Relaxed surfaces of Cs2Sn2Te5 (C2/c)

Miller indices refer to the conventional cell with roughly a = 17.8 Å, b = 17.9 Å, c = 10.7 Å, beta = 107.5°. A slab's termination, or an adsorbate's site, needn't be the most stable one. Unless it was free, the lattice is the bulk crystal's, which may come from another functional.

A (010) slab (16 Cs, 16 Sn and 40 Te atoms), relaxed in r2SCAN+rVV10:
72
Lattice="10.5539 0 0 5.4921 17.0792 0 0 0 33.1902" pbc="T T F"
Te 2.638 0 8.189
Te 10.726 3.792 8.49
Te 10.597 13.287 8.49
Cs 3.145 6.279 8.995
Cs 7.624 10.8 8.995
Te 10.661 8.54 9.407
Te 6.821 6.49 9.635
Te 3.948 10.589 9.635
Sn 1.492 1.922 9.828
Sn 9.277 15.157 9.828
Cs 7.273 2.776 10.25
Cs 14.05 14.303 10.25
Sn 8.881 7.263 11.118
Sn 12.442 9.816 11.118
Te 10.189 0.733 11.535
Te 3.298 3.246 11.526
Te 7.471 13.833 11.526
Te 11.134 16.347 11.535
Te 3.125 7.84 12.648
Te 7.644 9.239 12.648
Te 10 5.275 12.673
Te 11.322 11.804 12.673
Sn 4.409 1.235 13.045
Sn 6.36 15.845 13.045
Cs 6.099 5.901 14.208
Cs 4.67 11.178 14.208
Sn 11.813 6.636 14.321
Sn 9.51 10.443 14.321
Te 6.468 2.129 14.466
Te 14.855 14.951 14.466
Te 2.638 0 14.808
Cs 10.077 2.286 15.289
Cs 11.246 14.793 15.289
Te 2.551 4.767 15.712
Te 8.218 12.313 15.712
Te 10.661 8.54 15.992
Te 5.385 8.54 17.198
Te 7.828 4.767 17.478
Te 13.495 12.313 17.478
Cs 4.8 2.286 17.901
Cs 5.969 14.793 17.901
Te 7.915 0 18.383
Te 1.191 2.129 18.724
Te 9.578 14.951 18.724
Sn 6.536 6.636 18.87
Sn 4.233 10.443 18.87
Cs 11.376 5.901 18.983
Cs 9.947 11.178 18.983
Sn 9.686 1.235 20.145
Sn 11.637 15.845 20.145
Te 4.724 5.275 20.517
Te 8.402 7.84 20.542
Te 12.921 9.239 20.542
Te 6.046 11.804 20.517
Te 4.912 0.733 21.655
Te 8.575 3.246 21.665
Te 12.748 13.833 21.665
Te 5.857 16.347 21.655
Sn 3.604 7.263 22.072
Sn 7.165 9.816 22.072
Cs 1.996 2.776 22.94
Cs 8.773 14.303 22.94
Sn 6.769 1.922 23.362
Sn 14.554 15.157 23.362
Te 12.098 6.49 23.556
Te 9.225 10.589 23.556
Te 5.385 8.54 23.783
Cs 8.422 6.279 24.195
Cs 12.901 10.8 24.195
Te 5.449 3.792 24.7
Te 5.32 13.287 24.7
Te 7.915 0 25.001

A (11-1) slab (16 Cs, 16 Sn and 40 Te atoms), relaxed in r2SCAN+rVV10 with the first 36 atoms held:
72
Lattice="12.664 0 0 -2.2447 14.4485 0 0 0 34.9157" pbc="T T F"
Cs 2.361 1.163 13.529
Te 2.02 5.098 13.725
Sn 2.045 7.762 13.685
Te 6.185 1.992 14.106
Te 10.828 2.248 14.374
Sn -0.371 11.345 14.382
Te -0.422 8.606 14.697
Sn 4.128 11.597 14.663
Te 4.26 8.833 14.993
Te 8.361 5.959 15.103
Sn 8.373 3.191 15.282
Te 10.255 12.51 15.617
Te 1.743 12.58 15.686
Te 6.071 12.878 15.961
Cs 7.999 9.559 16.398
Cs 4.703 5.092 16.506
Cs -0.63 5.169 16.643
Te 2.031 2.441 16.996
Te 8.344 2.907 17.919
Cs 11.006 0.179 18.272
Cs 5.672 0.256 18.41
Cs 0.131 10.237 18.517
Te 2.06 6.918 18.955
Te 6.388 7.216 19.23
Te 10.54 7.286 19.298
Sn 2.003 2.157 19.634
Te -0.23 13.837 19.813
Te 3.87 10.963 19.923
Te 8.553 11.191 20.219
Sn 4.003 8.199 20.252
Te -0.452 3.099 20.541
Sn 8.502 8.451 20.533
Te 4.19 3.356 20.81
Te 8.355 0.25 21.19
Sn 6.086 12.034 21.231
Cs 8.015 4.185 21.387
Te 2.106 11.238 8.086
Cs -1.347 9.197 9.547
Cs 5.52 9.412 9.8
Cs 2.117 4.686 9.958
Te 4.256 1.628 10.188
Te 8.6 1.853 10.322
Te 0.068 1.568 10.55
Sn 2.035 11.326 10.721
Te 2.087 8.522 11.027
Te 6.133 5.623 11.194
Sn 6.264 2.814 11.434
Te 10.888 5.736 11.447
Sn 10.745 2.953 11.651
Te -0.4 12.227 11.734
Te 4.197 12.497 12.004
Te 8.496 9.321 12.199
Sn 8.421 6.635 12.403
Cs 8.06 13.281 12.552
Cs 0.071 6.515 22.363
Sn -0.29 13.161 22.513
Te -0.366 10.475 22.717
Te 3.933 7.299 22.912
Te 8.531 7.569 23.182
Sn -0.37 2.395 23.264
Sn 4.112 2.534 23.482
Te 9.907 14.06 23.469
Te 1.998 14.174 23.722
Te 6.044 11.274 23.888
Sn 6.096 8.471 24.194
Te 10.307 3.78 24.366
Te 1.776 3.495 24.593
Te 6.12 3.719 24.727
Cs 8.259 0.662 24.958
Cs 2.61 10.384 25.116
Cs 9.478 10.599 25.369
Te 6.025 8.558 26.829

A (130) slab (16 Cs, 16 Sn and 40 Te atoms), relaxed in r2SCAN+rVV10 with the first 42 atoms held:
72
Lattice="10.5539 0 0 8.2382 27.1337 0 0 0 32.2948" pbc="T T F"
Cs 10.147 25.918 12.973
Te 8.783 17.517 13.106
Sn 9.285 12.096 13.226
Sn 15 25.273 13.442
Te 15.501 19.852 13.562
Cs 3.583 11.451 13.695
Cs 7.55 7.705 13.817
Te 5.108 15.155 13.938
Te 5.451 0.363 14.105
Te 11.153 13.761 14.425
Te 3.938 7.797 14.658
Cs 11.606 20.859 14.738
Sn 6.754 21.656 14.704
Te 10.661 5.708 15.025
Te 7.478 11.394 15.243
Sn 9.898 16.11 15.2
Cs 3.219 3.392 15.322
Te 16.154 24.013 15.643
Te 10.728 0.915 15.689
Te 6.831 3.844 16.037
Sn 6.363 13.798 16.006
Sn 12.429 7.445 16.289
Te 11.961 17.399 16.257
Te 8.064 20.328 16.606
Te 10.877 24.365 16.652
Cs 15.573 17.851 16.973
Sn 8.894 5.134 17.095
Te 11.314 9.85 17.052
Te 8.131 15.536 17.27
Cs 7.186 0.384 17.557
Te 4.3 13.447 17.637
Sn 9.723 26.721 17.591
Te 7.639 7.483 17.87
Te 13.341 20.881 18.19
Te 3.13 6.088 18.357
Cs 11.242 13.538 18.478
Cs 4.655 9.792 18.599
Te 3.291 1.391 18.733
Sn 12.031 23.104 18.853
Sn 9.507 9.147 19.068
Te 10.009 3.726 19.189
Cs 16.883 22.459 19.322
Cs 12.711 23.413 8.45
Te 9.178 24.207 8.82
Te 16.109 21.886 9.419
Cs 8.527 19.529 9.829
Te 5.61 17.029 10.069
Te 12.253 19.985 10.339
Sn 7.351 23.643 10.642
Te 8.123 13.365 11.04
Sn 14.349 21.2 11.46
Te 16.83 26.022 11.501
Sn 6.966 15.717 11.939
Cs 12.739 16.668 12.113
Te 13.12 23.555 12.309
Te 10.567 9.877 12.544
Te 8.616 22.24 12.697
Te 18.414 26.137 19.598
Te 8.225 11.367 19.751
Te 13.91 24.822 19.986
Cs 6.053 4.575 20.182
Sn 11.826 5.526 20.355
Sn 4.443 0.043 20.835
Te 10.201 22.355 20.794
Te 10.669 7.879 21.255
Sn 9.126 24.734 21.653
Te 6.539 1.258 21.956
Te 2.628 4.214 22.226
Cs 10.265 1.714 22.466
Te 10.921 26.491 22.876
Te 17.852 24.17 23.475
Cs 14.319 24.964 23.844

A (110) slab (8 Cs, 8 Sn and 20 Te atoms), relaxed in r2SCAN+rVV10 with the first 12 atoms held:
36
Lattice="10.5539 0 0 2.7461 12.3627 0 0 0 30.2252" pbc="T T F"
Te 2.92 9.128 12.947
Te 3.13 2.585 12.968
Te 10.661 5.513 14.744
Te 10.009 0.861 14.784
Cs 9.932 9.505 14.853
Sn 1.262 2.987 14.98
Sn 4.231 8.811 15.246
Cs 6.114 2.293 15.373
Te 6.037 10.937 15.441
Te 5.385 6.285 15.482
Te 2.572 2.67 17.278
Te 2.362 9.213 17.257
Cs 7.211 1.588 8.632
Te 3.787 2.912 8.667
Te 10.705 0.83 10.178
Te 11.254 5.471 10.202
Sn 1.874 2.992 10.497
Cs 4.541 5.985 11.475
Cs 5.955 11.21 11.59
Te 9.764 11.652 11.759
Te 7.964 7.879 11.948
Te 7.587 3.563 11.976
Sn 8.89 1.11 12.279
Sn 9.405 5.662 12.266
Sn 7.156 10.688 17.946
Sn 6.641 6.136 17.959
Te 8.459 8.235 18.249
Te 8.082 3.919 18.277
Te 6.282 0.146 18.466
Cs 10.091 0.588 18.635
Cs 11.505 5.812 18.75
Sn 3.619 8.805 19.728
Te 4.792 6.326 20.023
Te 5.341 10.968 20.047
Te 12.259 8.886 21.558
Cs 8.835 10.209 21.593

A (001) slab (16 Cs, 16 Sn and 40 Te atoms), relaxed in r2SCAN+rVV10 with the first 46 atoms held:
72
Lattice="12.664 0 0 0.0438 12.6639 0 0 0 38.4678" pbc="T T F"
Sn 1.918 9.51 13.006
Cs 10.347 12.158 13.061
Te 4.349 3.149 13.214
Te 8.676 3.172 13.618
Te 0.165 3.175 13.717
Te 12.543 9.489 14.704
Te 4.031 9.492 14.802
Sn 6.292 3.168 15.037
Cs 2.42 5.839 15.207
Te 8.359 9.515 15.207
Cs 2.361 0.506 15.36
Sn 10.79 3.153 15.414
Te 6.185 0.701 16.351
Te 10.828 0.698 16.722
Te 6.159 5.383 16.722
Te 10.842 5.341 17.093
Sn 8.373 0.745 18.03
Cs 11.05 9.164 18.084
Te 2.02 3.197 18.237
Cs 5.716 9.124 18.237
Sn 8.374 5.243 18.407
Te 2.058 7.525 18.642
Te 2.075 11.677 18.74
Te 8.388 11.37 19.728
Te 8.361 2.858 19.826
Sn 2.045 5.14 20.061
Cs 4.703 1.259 20.231
Te 8.399 7.186 20.231
Cs 12.034 1.219 20.383
Sn 2.047 9.639 20.438
Te 12.242 5.043 21.374
Te 4.26 5 21.746
Te 12.255 9.685 21.746
Te 4.234 9.683 22.117
Sn 12.293 7.23 23.053
Cs 8.058 9.878 23.108
Te 2.06 0.869 23.261
Cs 7.999 4.544 23.26
Sn 4.128 7.216 23.431
Te 6.388 0.892 23.666
Te 10.54 0.894 23.764
Te 1.743 7.211 24.849
Te 10.255 7.208 24.751
Te 6.071 7.234 25.254
Cs 0.116 10.889 25.407
Sn 8.502 0.873 25.462
Te 4.369 5.258 8.426
Te 4.338 1.145 8.488
Te 4.527 9.536 8.52
Sn 4.375 7.305 10.096
Sn 4.378 11.741 10.133
Cs 6.842 3.206 10.245
Cs 1.842 3.239 10.298
Te 1.914 7.213 11.476
Te 1.942 11.861 11.561
Te 6.457 7.101 11.972
Te 6.474 11.9 11.992
Cs 10.27 6.785 13.282
Sn 6.407 9.496 13.377
Sn 4.012 0.887 25.091
Cs 0.15 3.598 25.186
Te 3.962 3.283 26.495
Te 3.989 11.147 26.476
Te 8.521 11.186 26.907
Te 8.505 3.17 26.992
Cs 8.578 7.145 28.17
Cs 3.577 7.177 28.222
Sn 6.085 11.306 28.335
Sn 6.044 3.078 28.372
Te 5.892 0.847 29.948
Te 6.051 5.125 30.042
Te 6.081 9.238 29.979

A (31-1) slab (24 Cs, 24 Sn and 60 Te atoms), relaxed in r2SCAN+rVV10 with the first 68 atoms held:
108
Lattice="14.6218 0 0 -5.2948 20.0747 0 0 0 36.1153" pbc="T T F"
Te 4.195 19.509 13.197
Cs 0.254 19.209 13.337
Te 2.304 1.574 13.37
Te -3.036 17.135 13.391
Te 0.38 10.748 13.734
Cs 8.885 14.357 13.741
Te 1.357 15.56 13.679
Te 0.379 6.181 13.776
Sn 12.249 6.33 14.192
Sn -2.356 10.707 14.183
Cs 3.993 11.978 14.184
Sn -3.887 19.412 14.743
Te 7.435 6.551 14.95
Te 6.862 2.114 15.115
Te 7.569 10.924 15.199
Te 5.521 15.713 15.318
Te 8.035 19.461 15.308
Te 11.281 4.175 15.426
Te -2.633 12.986 15.511
Te 11.416 8.549 15.676
Sn 2.822 15.763 15.882
Cs 0.236 3.121 16.441
Sn 6.585 4.393 16.443
Sn 6.602 8.77 16.434
Te 3.85 8.919 16.849
Cs 9.966 0.743 16.885
Te 3.849 4.352 16.892
Te -2.423 19.615 16.946
Te 1.971 18.04 17.235
Te 1.925 13.525 17.256
Cs -1.319 15.966 17.289
Te 9.362 15.666 17.429
Cs 0.085 10.18 17.695
Sn 6.733 15.493 17.829
Sn 3.132 6.642 18.286
Cs 9.78 11.954 18.42
Te 0.503 6.469 18.686
Cs 11.184 6.169 18.827
Te 7.894 4.095 18.88
Te 7.939 8.609 18.86
Cs 5.193 1.317 19.23
Te 12.288 2.52 19.169
Te 6.016 17.783 19.223
Te 6.015 13.216 19.266
Sn 3.263 13.364 19.682
Sn 3.279 17.742 19.672
Cs -4.993 19.013 19.674
Sn 7.043 6.372 20.233
Te -1.552 13.586 20.439
Te -2.124 9.148 20.604
Te -1.417 17.959 20.689
Te 1.829 2.673 20.807
Te 4.344 6.422 20.797
Te 2.295 11.21 20.916
Te 3.003 20.021 21.001
Te 2.43 15.584 21.166
Sn 13.752 2.723 21.372
Cs 5.871 10.156 21.931
Sn -2.401 11.428 21.933
Sn -2.385 15.805 21.923
Te 9.486 15.954 22.339
Te 8.507 6.575 22.436
Cs 0.98 7.778 22.375
Te 9.484 11.387 22.382
Te 12.856 0.486 22.745
Te 12.901 5 22.725
Cs 9.611 2.926 22.778
Te 5.67 2.626 22.919
Te 10.243 8.287 8.217
Cs 13.169 5.065 8.875
Te -3.542 19.407 9.458
Te 1.994 3.782 9.718
Te -0.115 8.662 9.833
Te 10.463 14.8 9.977
Sn 11.772 8.741 10.309
Sn 1.041 1.598 10.897
Sn -4.45 17.255 10.944
Te 12.917 1.82 11.408
Te 7.441 17.277 11.396
Cs -0.937 13.743 11.514
Cs 7.7 8.896 11.66
Te 10.976 11.01 11.733
Te 10.927 6.508 11.763
Te 3.757 8.646 12.023
Sn 1.108 8.458 12.336
Cs 9.347 3.075 12.388
Sn 6.829 19.577 12.777
Cs 4.03 4.949 12.941
Cs 5.835 17.186 23.174
Sn 3.035 2.558 23.339
Cs 0.518 19.059 23.727
Sn 8.757 13.676 23.78
Te 6.108 13.489 24.092
Te -1.112 11.124 24.382
Te -1.062 15.627 24.352
Cs 2.165 13.239 24.455
Cs 10.801 8.391 24.601
Te 2.242 0.24 24.707
Te 2.424 4.858 24.719
Sn 14.118 0.462 25.218
Sn -0.307 4.88 25.172
Sn -1.908 13.393 25.807
Te -0.598 7.335 26.139
Te 9.98 13.473 26.283
Te 7.871 18.352 26.397
Te 13.407 2.727 26.657
Cs -3.305 17.07 27.24
Te -0.378 13.847 27.898

A (111) slab (16 Cs, 16 Sn and 40 Te atoms), relaxed in r2SCAN+rVV10 with the first 40 atoms held:
72
Lattice="12.664 0 0 -2.3323 18.0079 0 0 0 34.3909" pbc="T T F"
Te 0.843 17.605 13.339
Sn 3.147 2.236 13.61
Sn 7.185 15.772 13.715
Te 9.489 0.403 13.987
Cs 1.232 9.969 14.215
Sn 0.73 5.694 14.437
Te 0.692 2.927 14.721
Sn 5.228 5.917 14.742
Te 5.334 3.136 15.028
Te 4.971 11.193 15.218
Te 0.832 13.852 15.256
Te 9.654 11.435 15.502
Te 11.355 6.659 15.834
Cs 3.515 16.573 15.829
Te 2.843 6.712 15.917
Cs -1.818 16.691 15.933
Cs 9.159 3.528 15.959
Te 7.171 6.919 16.266
Te 7.173 15.02 16.385
Sn 7.186 12.249 16.538
Sn 0.857 13.257 17.853
Te 0.87 10.486 18.006
Te 3.204 0.58 18.125
Cs 1.217 3.971 18.432
Te 7.532 0.786 18.474
Cs 9.862 8.815 18.458
Te 11.684 0.839 18.557
Cs 4.528 8.933 18.562
Te -1.61 14.071 18.889
Te 7.211 11.654 19.135
Te 3.072 14.314 19.173
Te 5.041 4.362 19.363
Sn 5.147 1.582 19.649
Te 9.684 4.571 19.67
Sn 9.646 1.804 19.954
Cs 6.811 15.537 20.176
Te 0.887 7.095 20.404
Sn 0.858 9.734 20.676
Sn 7.229 5.262 20.781
Te 7.2 7.901 21.052
Te 3.055 6.421 8.214
Cs 5.323 9.224 8.949
Sn 3.09 5.747 10.761
Te 3.187 2.987 10.943
Te 3.05 11.205 11.154
Te 7.436 11.273 11.407
Cs 12.454 0.914 11.523
Te -1.123 11.012 11.47
Cs 0.914 14.281 11.537
Te 0.688 6.676 11.873
Te 5.297 6.854 12.123
Te 4.941 14.891 12.379
Sn 5.092 12.121 12.604
Te 9.61 15.005 12.561
Sn 9.617 12.224 12.835
Cs 9.083 8.111 13.117
Cs -1.039 17.396 21.273
Sn -1.573 13.282 21.556
Te 11.097 10.501 21.83
Sn 2.951 13.385 21.787
Te 3.102 10.615 22.012
Te 5.079 0.645 22.268
Te 9.688 0.823 22.518
Cs 10.585 6.584 22.868
Cs 7.129 11.225 22.854
Te 9.166 14.494 22.921
Te 0.607 14.234 22.984
Te 4.993 14.301 23.236
Te 7.188 4.511 23.447
Sn 7.285 1.752 23.63
Cs 2.721 16.282 25.442
Te 7.32 1.078 26.177
